Relaxed crystal structures

Hf10CoSb5 (I422), relaxed in r2SCAN:
{"group": "I422", "cell": {"a": 10.959, "c": 5.541}, "sites": [["Hf", "4c", 0, 0.5, 0], ["Hf", "16k", 0.075, 0.2158, 0.2413], ["Co", "2a", 0, 0, 0], ["Sb", "2b", 0, 0, 0.5], ["Sb", "8j", 0.1642, 0.6642, 0.25]]}

HfNb4Si2Sb (I4/mcm), relaxed in r2SCAN:
{"group": "I4/mcm", "cell": {"a": 6.789, "c": 12.14}, "sites": [["Hf", "4c", 0, 0, 0], ["Nb", "16l", 0.1624, 0.6624, 0.1429], ["Sb", "4a", 0, 0, 0.25], ["Si", "8h", 0.3711, 0.8711, 0]]}

TiTa4Si2Sb (I4/mcm), relaxed in r2SCAN:
{"group": "I4/mcm", "cell": {"a": 6.649, "c": 12.011}, "sites": [["Ti", "4c", 0, 0, 0], ["Ta", "16l", 0.1609, 0.6609, 0.1433], ["Sb", "4a", 0, 0, 0.25], ["Si", "8h", 0.3669, 0.8669, 0]]}

TiNb4Si2Sb (I4/mcm), relaxed in r2SCAN:
{"group": "I4/mcm", "cell": {"a": 6.68, "c": 12.105}, "sites": [["Ti", "4c", 0, 0, 0], ["Nb", "16l", 0.163, 0.663, 0.1418], ["Sb", "4a", 0, 0, 0.25], ["Si", "8h", 0.3685, 0.8685, 0]]}

Ti4Nb2WSb (I4/mmm), relaxed in r2SCAN:
{"group": "I4/mmm", "cell": {"a": 6.528, "c": 6.486}, "sites": [["Sb", "2a", 0, 0, 0], ["W", "2b", 0, 0, 0.5], ["Nb", "4c", 0, 0.5, 0], ["Ti", "8f", 0.25, 0.25, 0.25]]}

ZrNb4Si2Sb (I4/mcm), relaxed in r2SCAN:
{"group": "I4/mcm", "cell": {"a": 6.822, "c": 12.143}, "sites": [["Zr", "4c", 0, 0, 0], ["Nb", "16l", 0.162, 0.662, 0.1434], ["Sb", "4a", 0, 0, 0.25], ["Si", "8h", 0.3718, 0.8718, 0]]}

Zr8Nb8SnSb7 (P4mm), relaxed in r2SCAN:
{"group": "P4mm", "cell": {"a": 5.806, "c": 15.09}, "sites": [["Nb", "4d", 0.2497, 0.2497, 0], ["Nb", "4d", 0.25, 0.25, 0.5012], ["Sn", "1a", 0, 0, 0.1394], ["Sb", "1b", 0.5, 0.5, 0.1384], ["Sb", "1a", 0, 0, 0.8618], ["Sb", "1b", 0.5, 0.5, 0.8618], ["Sb", "2c", 0.5, 0, 0.639], ["Sb", "2c", 0.5, 0, 0.3632], ["Zr", "1a", 0, 0, 0.3348], ["Zr", "1b", 0.5, 0.5, 0.3337], ["Zr", "1a", 0, 0, 0.6674], ["Zr", "1b", 0.5, 0.5, 0.6671], ["Zr", "2c", 0.5, 0, 0.8331], ["Zr", "2c", 0.5, 0, 0.1687]]}

HfNb4Si2Sb (C2/m), relaxed in r2SCAN:
{"group": "C2/m", "cell": {"a": 9.542, "b": 9.564, "c": 7.721, "beta": 127.28}, "sites": [["Hf", "4i", 0.3033, 0, 0.292], ["Nb", "4i", 0.9726, 0, 0.279], ["Nb", "8j", 0.6415, 0.1629, 0.284], ["Nb", "4e", 0.25, 0.25, 0], ["Sb", "4h", 0, 0.246, 0.5], ["Si", "4i", 0.3713, 0, 0.001], ["Si", "4g", 0, 0.1322, 0]]}

TiNb4Si2Sb (C2/m), relaxed in r2SCAN:
{"group": "C2/m", "cell": {"a": 9.486, "b": 9.466, "c": 7.692, "beta": 128.07}, "sites": [["Ti", "4i", 0.3026, 0, 0.284], ["Nb", "4i", 0.9796, 0, 0.2872], ["Nb", "8j", 0.6443, 0.1627, 0.2852], ["Nb", "4e", 0.25, 0.25, 0], ["Sb", "4h", 0, 0.2561, 0.5], ["Si", "4i", 0.3702, 0, 0.0037], ["Si", "4g", 0, 0.1288, 0]]}

HfNb4Si2Sb (C2/m), relaxed in r2SCAN:
{"group": "I2/m", "cell": {"a": 10.379, "b": 5.18, "c": 10.355, "beta": 90.25}, "sites": [["Hf", "4i", 0.0658, 0, 0.2186], ["Nb", "4i", 0.7871, 0, 0.0842], ["Nb", "4i", 0.4139, 0, 0.7132], ["Nb", "4i", 0.7176, 0, 0.5623], ["Nb", "4h", 0.5, 0.2593, 0], ["Si", "4g", 0, 0.256, 0], ["Si", "4i", 0.1639, 0, 0.6636], ["Sb", "4i", 0.3348, 0, 0.1669]]}
